Relaxed structures from a DFT study of Mn on W's site at the 1/2⟨111⟩ edge dislocation in W (Im-3m)

They can include metastable forms and reference structures, such as a clean host or a free molecule. Learned potentials proposed many of the starting structures, and made any amorphous part.

The defect in the dipole's cell (MnW608), relaxed in PBEsol with the first 429 atoms held:
609
Lattice="39.8148 0 0 0.4843 31.2347 -2.5757 0 0 7.7272" pbc="T T T"
W 19.298 15.622 -1.289
W 0.711 15.689 -1.291
W 3.355 15.82 -1.294
W 16.659 15.759 -1.286
W 6.01 15.929 -1.294
W 14.012 15.882 -1.284
W 8.679 15.984 -1.291
W 11.351 15.967 -1.287
W 3.272 20.339 -1.292
W 16.762 20.297 -1.286
W 5.967 20.417 -1.292
W 11.377 20.444 -1.288
W 14.076 20.389 -1.286
W 8.672 20.455 -1.29
W 3.152 24.807 -1.289
W 16.925 24.777 -1.291
W 5.909 24.88 -1.291
W 8.663 24.918 -1.29
W 11.415 24.911 -1.289
W 14.168 24.861 -1.289
W 19.92 29.047 -1.291
W 40.011 29.091 -1.287
W 3.028 29.21 -1.289
W 17.08 29.177 -1.29
W 5.849 29.31 -1.29
W 14.257 29.289 -1.29
W 8.653 29.368 -1.291
W 11.45 29.361 -1.29
W 5.374 9.097 -0.057
W 7.901 9.272 -0.063
W 0.574 0.068 -0.001
W 17.627 0.074 -0.002
W 3.426 0.197 -0.001
W 14.772 0.211 -0.003
W 6.273 0.311 -0.003
W 11.928 0.324 0
W 9.102 0.365 -0.002
W 26.237 4.12 -0.001
W 29.012 4.095 0
W 31.789 4.123 0.001
W 23.455 4.192 0
W 34.573 4.195 0
W 20.657 4.295 0.002
W 37.372 4.295 -0.003
W 0.37 4.408 -0.006
W 17.84 4.415 0.005
W 3.21 4.536 -0.01
W 14.991 4.553 0.006
W 6.105 4.687 -0.01
W 12.079 4.715 -0.001
W 9.093 4.819 0
W 23.569 8.638 -0.002
W 26.292 8.576 -0.002
W 29.019 8.553 -0.001
W 31.748 8.574 0.001
W 34.474 8.634 0.002
W 20.855 8.729 0.001
W 37.193 8.722 -0.002
W 18.154 8.838 0.008
W 39.901 8.827 -0.008
W 2.76 8.949 -0.023
W 15.489 8.968 0.026
W 10.375 9.293 0.041
W 37.052 13.234 0.002
W 21.007 13.252 -0.003
W 18.364 13.384 -0.001
W 39.701 13.363 0
W 2.523 13.502 -0.004
W 15.731 13.528 0.002
W 5.157 13.643 -0.005
W 7.801 13.742 -0.004
W 13.098 13.666 0.002
W 10.452 13.753 0
W 18.472 17.949 0.001
W 2.43 18.047 -0.005
W 5.097 18.148 -0.005
W 15.82 18.071 0.002
W 7.779 18.21 -0.003
W 10.468 18.217 0
W 13.151 18.166 0.002
W 18.644 22.481 -0.005
W 2.308 22.552 -0.002
W 5.031 22.632 -0.004
W 15.933 22.578 -0.001
W 7.758 22.681 -0.003
W 10.486 22.687 -0.001
W 13.212 22.651 0
W 18.875 26.91 -0.005
W 2.158 26.983 0
W 16.072 27.02 -0.002
W 4.952 27.076 -0.002
W 7.733 27.134 -0.003
W 10.508 27.145 -0.002
W 13.285 27.104 -0.001
W 21.919 31.124 0
W 36.119 31.087 -0.002
W 38.972 31.217 -0.001
W 12.895 9.13 0.063
W 7.845 6.914 1.249
W 25.276 1.925 1.288
W 28.078 1.872 1.288
W 30.875 1.887 1.288
W 22.458 2.027 1.288
W 33.685 1.962 1.288
W 36.509 2.071 1.286
W 19.623 2.152 1.289
W 39.346 2.193 1.285
W 2.385 2.325 1.284
W 16.77 2.29 1.288
W 13.895 2.44 1.286
W 5.261 2.468 1.286
W 8.141 2.579 1.282
W 11.014 2.568 1.288
W 28.098 6.325 1.287
W 30.85 6.332 1.288
W 22.591 6.436 1.289
W 25.346 6.362 1.287
W 33.605 6.383 1.288
W 19.829 6.534 1.292
W 36.365 6.465 1.286
W 17.058 6.646 1.3
W 39.13 6.564 1.281
W 2.091 6.674 1.271
W 4.908 6.789 1.259
W 14.248 6.765 1.31
W 11.331 6.902 1.325
W 25.418 10.831 1.284
W 28.12 10.79 1.286
W 30.826 10.796 1.288
W 33.528 10.847 1.29
W 22.728 10.913 1.284
W 36.219 10.936 1.29
W 20.054 11.022 1.287
W 38.894 11.047 1.287
W 17.401 11.149 1.293
W 1.731 11.175 1.279
W 4.355 11.326 1.27
W 14.775 11.3 1.302
W 6.958 11.479 1.267
W 9.565 11.543 1.288
W 12.173 11.461 1.306
W 20.178 15.576 1.285
W 1.592 15.734 1.284
W 17.539 15.714 1.289
W 14.896 15.844 1.292
W 4.239 15.86 1.281
W 12.24 15.945 1.29
W 6.899 15.955 1.283
W 9.57 15.986 1.287
W 1.483 20.271 1.284
W 17.653 20.261 1.288
W 4.169 20.369 1.283
W 6.868 20.435 1.285
W 12.278 20.431 1.289
W 14.973 20.361 1.29
W 9.574 20.457 1.287
W 1.309 24.746 1.289
W 17.845 24.745 1.283
W 4.072 24.835 1.286
W 15.086 24.836 1.286
W 6.828 24.898 1.285
W 9.58 24.921 1.286
W 12.332 24.899 1.287
W 20.871 29.001 1.285
W 38.115 29.006 1.289
W 1.141 29.131 1.288
W 18.025 29.135 1.285
W 3.97 29.246 1.286
W 6.786 29.336 1.285
W 12.383 29.343 1.285
W 15.196 29.255 1.286
W 9.586 29.374 1.285
W 3.644 8.994 2.544
W 6.228 9.16 2.504
W 8.746 9.3 2.54
W 18.579 0.028 2.575
W 1.525 0.112 2.575
W 4.377 0.238 2.574
W 15.724 0.166 2.573
W 7.218 0.338 2.571
W 12.874 0.291 2.574
W 10.042 0.362 2.574
W 27.163 4.106 2.575
W 29.937 4.099 2.576
W 32.716 4.143 2.576
W 24.384 4.164 2.575
W 35.505 4.226 2.575
W 21.591 4.258 2.577
W 38.308 4.331 2.572
W 1.313 4.449 2.568
W 18.781 4.373 2.579
W 15.946 4.505 2.583
W 4.167 4.583 2.566
W 7.089 4.737 2.574
W 13.058 4.661 2.581
W 10.076 4.81 2.566
W 24.476 8.614 2.573
W 27.2 8.563 2.574
W 29.928 8.555 2.576
W 32.656 8.59 2.577
W 21.758 8.696 2.575
W 35.381 8.661 2.577
W 19.052 8.8 2.581
W 38.098 8.755 2.572
W 0.982 8.865 2.564
W 16.375 8.921 2.593
W 13.754 9.07 2.625
W 11.222 9.255 2.642
W 21.891 13.211 2.572
W 19.244 13.339 2.574
W 37.936 13.276 2.577
W 0.766 13.408 2.574
W 16.608 13.479 2.577
W 3.401 13.55 2.571
W 13.976 13.623 2.578
W 6.037 13.683 2.571
W 11.336 13.732 2.577
W 8.685 13.758 2.573
W 19.353 17.905 2.576
W 0.66 17.966 2.572
W 16.705 18.033 2.577
W 3.317 18.084 2.57
W 14.043 18.138 2.578
W 5.99 18.174 2.571
W 8.675 18.219 2.573
W 11.364 18.205 2.576
W 16.838 22.548 2.574
W 3.215 22.581 2.572
W 14.12 22.63 2.576
W 5.939 22.653 2.572
W 8.667 22.688 2.573
W 11.395 22.68 2.575
W 19.814 26.871 2.57
W 40.102 26.911 2.577
W 3.09 27.016 2.574
W 17.005 26.986 2.572
W 5.88 27.1 2.573
W 8.658 27.144 2.573
W 11.433 27.137 2.574
W 14.212 27.08 2.574
W 22.871 31.078 2.576
W 37.07 31.13 2.574
W 20.015 31.216 2.575
W 3.022 6.712 3.841
W 5.87 6.835 3.829
W 5.223 11.382 3.842
W 7.826 11.514 3.846
W 26.212 1.9 3.864
W 29.01 1.869 3.864
W 31.81 1.906 3.864
W 23.399 1.989 3.863
W 34.625 1.996 3.863
W 20.57 2.109 3.864
W 37.454 2.111 3.861
W 0.48 2.236 3.86
W 17.724 2.243 3.864
W 3.342 2.372 3.86
W 14.856 2.39 3.862
W 6.223 2.512 3.862
W 11.973 2.532 3.86
W 9.099 2.584 3.859
W 26.263 6.345 3.862
W 29.015 6.322 3.863
W 31.768 6.345 3.864
W 23.51 6.408 3.863
W 34.524 6.407 3.863
W 20.75 6.499 3.866
W 37.286 6.497 3.86
W 0.238 6.599 3.854
W 17.984 6.607 3.872
W 15.193 6.724 3.884
W 8.96 6.919 3.85
W 12.319 6.864 3.899
W 26.318 10.813 3.861
W 29.022 10.786 3.862
W 31.728 10.808 3.864
W 23.624 10.882 3.859
W 34.427 10.874 3.866
W 20.943 10.983 3.861
W 37.113 10.971 3.865
W 18.283 11.105 3.866
W 39.78 11.088 3.86
W 2.609 11.222 3.852
W 15.648 11.246 3.874
W 13.041 11.413 3.883
W 10.437 11.53 3.874
W 39.646 15.643 3.862
W 18.419 15.668 3.863
W 2.473 15.778 3.858
W 15.778 15.802 3.867
W 5.124 15.897 3.857
W 13.127 15.916 3.867
W 7.788 15.974 3.86
W 10.46 15.981 3.864
W 18.542 20.222 3.863
W 2.377 20.306 3.859
W 15.868 20.331 3.865
W 5.068 20.395 3.859
W 7.77 20.447 3.861
W 13.178 20.412 3.865
W 10.476 20.453 3.863
W 18.767 24.71 3.857
W 2.231 24.778 3.863
W 16.005 24.808 3.861
W 4.99 24.859 3.861
W 7.746 24.911 3.861
W 10.498 24.919 3.862
W 13.25 24.882 3.862
W 39.063 29.049 3.864
W 18.971 29.092 3.86
W 2.086 29.171 3.863
W 16.137 29.217 3.861
W 4.91 29.28 3.861
W 13.319 29.319 3.861
W 7.72 29.356 3.861
W 10.518 29.371 3.861
W 16.676 0.12 5.149
W 5.325 0.277 5.149
W 13.822 0.253 5.149
W 8.161 0.356 5.148
W 36.438 4.259 5.149
W 39.246 4.369 5.146
W 2.259 4.491 5.142
W 5.133 4.634 5.141
W 11.078 4.768 5.137
W 25.384 8.593 5.149
W 39.001 8.79 5.146
W 1.873 8.905 5.135
W 4.513 9.043 5.108
W 7.064 9.223 5.073
W 22.777 13.173 5.147
W 20.125 13.295 5.148
W 1.645 13.455 5.149
W 4.278 13.598 5.146
W 6.918 13.717 5.147
W 1.544 18.008 5.147
W 4.206 18.118 5.146
W 6.884 18.195 5.147
W 17.742 22.515 5.148
W 4.122 22.608 5.147
W 6.848 22.669 5.148
W 17.939 26.949 5.147
W 6.806 27.119 5.148
W 9.583 27.148 5.149
W 15.141 27.052 5.149
W 39.438 0.025 5.15
W 2.475 0.155 5.151
W 10.984 0.347 5.151
W 25.311 4.14 5.151
W 28.088 4.098 5.151
W 30.863 4.108 5.152
W 22.524 4.224 5.152
W 33.644 4.167 5.151
W 19.72 4.334 5.154
W 16.896 4.459 5.158
W 14.028 4.606 5.156
W 8.095 4.783 5.159
W 28.11 8.556 5.15
W 30.838 8.562 5.152
W 33.565 8.611 5.153
W 22.663 8.666 5.15
W 36.287 8.69 5.151
W 19.952 8.763 5.154
W 17.263 8.878 5.163
W 14.616 9.017 5.187
W 12.057 9.2 5.225
W 9.556 9.3 5.156
W 38.819 13.319 5.152
W 17.486 13.431 5.151
W 14.854 13.577 5.154
W 12.218 13.703 5.154
W 9.568 13.762 5.15
W 17.589 17.992 5.153
W 14.932 18.106 5.154
W 9.572 18.221 5.15
W 12.259 18.189 5.153
W 1.403 22.52 5.151
W 15.027 22.606 5.151
W 9.577 22.69 5.15
W 12.304 22.668 5.151
W 1.223 26.947 5.152
W 4.022 27.047 5.15
W 12.358 27.123 5.15
W 23.822 31.034 5.152
W 20.968 31.17 5.151
W 38.021 31.173 5.15
W 27.145 1.883 6.44
W 29.943 1.875 6.44
W 32.746 1.932 6.439
W 24.338 1.955 6.439
W 35.567 2.032 6.438
W 21.515 2.067 6.44
W 18.675 2.197 6.44
W 38.399 2.151 6.436
W 1.431 2.28 6.436
W 15.814 2.339 6.439
W 4.301 2.42 6.437
W 12.933 2.49 6.436
W 7.182 2.55 6.436
W 10.057 2.582 6.439
W 27.181 6.332 6.438
W 29.933 6.325 6.439
W 24.428 6.383 6.439
W 32.686 6.362 6.44
W 35.444 6.435 6.438
W 21.671 6.467 6.441
W 38.208 6.53 6.435
W 1.163 6.636 6.426
W 18.907 6.569 6.446
W 3.961 6.749 6.413
W 6.849 6.882 6.393
W 27.219 10.799 6.437
W 29.924 10.788 6.439
W 32.629 10.825 6.441
W 21.835 10.947 6.436
W 24.52 10.855 6.435
W 35.324 10.903 6.442
W 38.005 11.008 6.439
W 0.849 11.131 6.433
W 19.167 11.063 6.44
W 16.523 11.196 6.447
W 3.483 11.273 6.424
W 6.089 11.435 6.417
W 8.694 11.537 6.429
W 16.128 6.685 6.456
W 13.293 6.811 6.466
W 10.273 6.922 6.451
W 13.906 11.357 6.457
W 11.304 11.501 6.455
W 29.91 19.701 -1.284
W 27.31 19.758 -1.312
W 32.509 19.802 -1.266
W 24.709 19.902 -1.309
W 35.112 19.968 -1.274
W 22.086 20.055 -1.298
W 37.745 20.113 -1.283
W 0.59 20.235 -1.29
W 19.435 20.183 -1.29
W 28.272 24.301 -1.313
W 31.71 24.334 -1.253
W 25.296 24.439 -1.313
W 34.617 24.489 -1.265
W 22.469 24.558 -1.306
W 37.424 24.605 -1.277
W 0.385 24.712 -1.285
W 19.69 24.673 -1.296
W 28.537 28.652 -1.29
W 31.399 28.674 -1.283
W 25.66 28.757 -1.286
W 34.28 28.81 -1.289
W 22.779 28.907 -1.289
W 37.158 28.96 -1.287
W 26.58 22.06 -0.071
W 29.023 13.024 -0.002
W 31.712 13.047 0.002
W 23.665 13.141 -0.005
W 26.337 13.058 -0.004
W 34.389 13.125 0.003
W 29.033 17.488 0
W 31.681 17.522 0.002
W 26.385 17.551 -0.004
W 34.319 17.645 0.004
W 23.752 17.68 -0.005
W 21.117 17.818 -0.001
W 36.951 17.789 0.002
W 39.592 17.924 -0.002
W 29.078 21.933 -0.012
W 24.007 22.236 -0.032
W 34.076 22.196 0.044
W 36.716 22.338 0.016
W 21.346 22.368 -0.012
W 39.406 22.453 0.004
W 30.469 26.418 0.002
W 27.507 26.473 0.011
W 24.562 26.643 -0.006
W 33.44 26.593 0.005
W 36.326 26.747 0.007
W 21.698 26.784 -0.008
W 39.161 26.872 0.003
W 27.611 30.895 -0.001
W 30.434 30.88 0.001
W 24.772 30.993 0
W 33.264 30.958 0.002
W 31.535 22.008 0.094
W 25.472 15.335 1.281
W 28.136 15.266 1.285
W 30.808 15.268 1.289
W 33.474 15.344 1.292
W 22.821 15.448 1.283
W 36.123 15.466 1.291
W 38.765 15.599 1.287
W 28.177 19.721 1.277
W 30.768 19.745 1.308
W 25.583 19.857 1.27
W 33.368 19.865 1.313
W 22.966 20.009 1.276
W 35.983 20.023 1.299
W 20.322 20.142 1.284
W 38.628 20.156 1.291
W 29.495 24.235 1.33
W 26.271 24.391 1.252
W 32.7 24.391 1.325
W 23.406 24.519 1.268
W 35.558 24.528 1.308
W 20.615 24.635 1.278
W 38.351 24.642 1.297
W 29.491 28.645 1.29
W 26.619 28.714 1.289
W 32.358 28.713 1.29
W 23.736 28.858 1.286
W 35.243 28.863 1.288
W 27.524 22.036 2.5
W 24.915 22.193 2.528
W 27.232 13.041 2.572
W 29.92 13.025 2.576
W 24.553 13.109 2.571
W 32.606 13.068 2.578
W 35.279 13.158 2.579
W 27.267 17.521 2.574
W 29.915 17.488 2.575
W 24.629 17.634 2.571
W 32.559 17.56 2.576
W 35.195 17.693 2.579
W 21.995 17.773 2.573
W 37.829 17.835 2.576
Mn 29.889 21.782 2.588
W 32.277 22.097 2.647
W 22.25 22.327 2.557
W 34.918 22.252 2.608
W 19.552 22.443 2.569
W 37.599 22.379 2.586
W 0.495 22.487 2.578
W 28.5 26.423 2.585
W 31.467 26.468 2.575
W 25.528 26.592 2.567
W 34.408 26.649 2.582
W 22.648 26.741 2.567
W 37.274 26.791 2.581
W 28.553 30.879 2.575
W 31.374 30.897 2.579
W 25.721 30.953 2.576
W 34.213 30.998 2.576
W 29.051 19.719 3.849
W 26.45 19.806 3.834
W 23.842 19.961 3.846
W 27.231 24.351 3.823
W 24.345 24.481 3.838
W 21.54 24.597 3.849
W 26.357 15.305 3.858
W 29.027 15.258 3.862
W 31.698 15.287 3.865
W 23.703 15.408 3.858
W 34.357 15.382 3.868
W 21.06 15.534 3.86
W 37.004 15.509 3.865
W 31.641 19.757 3.875
W 34.235 19.922 3.877
W 21.206 20.1 3.856
W 36.861 20.069 3.87
W 39.514 20.197 3.863
W 30.661 24.248 3.863
W 33.664 24.446 3.89
W 36.493 24.568 3.878
W 39.275 24.678 3.868
W 27.579 28.673 3.862
W 30.445 28.651 3.869
W 24.697 28.808 3.864
W 33.32 28.761 3.864
W 36.202 28.913 3.864
W 21.822 28.955 3.861
W 28.127 13.028 5.149
W 25.445 13.082 5.147
W 28.148 17.495 5.148
W 25.507 17.592 5.145
W 22.873 17.726 5.146
W 38.71 17.88 5.15
W 28.26 21.962 5.064
W 25.739 22.132 5.088
W 23.128 22.282 5.125
W 20.451 22.406 5.141
W 23.6 26.694 5.143
W 20.755 26.828 5.145
W 30.817 13.034 5.153
W 33.499 13.094 5.154
W 36.166 13.196 5.155
W 30.797 17.5 5.151
W 33.441 17.599 5.153
W 36.072 17.741 5.153
W 20.237 17.864 5.151
W 30.707 21.942 5.194
W 33.216 22.137 5.203
W 35.827 22.294 5.171
W 38.505 22.417 5.157
W 29.486 26.401 5.152
W 26.503 26.537 5.152
W 32.453 26.526 5.152
W 35.371 26.7 5.158
W 38.219 26.833 5.155
W 26.667 30.921 5.15
W 29.492 30.872 5.152
W 32.318 30.924 5.154
W 35.164 31.04 5.151
W 27.247 15.284 6.435
W 29.917 15.256 6.439
W 32.586 15.315 6.443
W 24.586 15.369 6.434
W 35.241 15.422 6.443
W 21.94 15.49 6.435
W 37.885 15.554 6.44
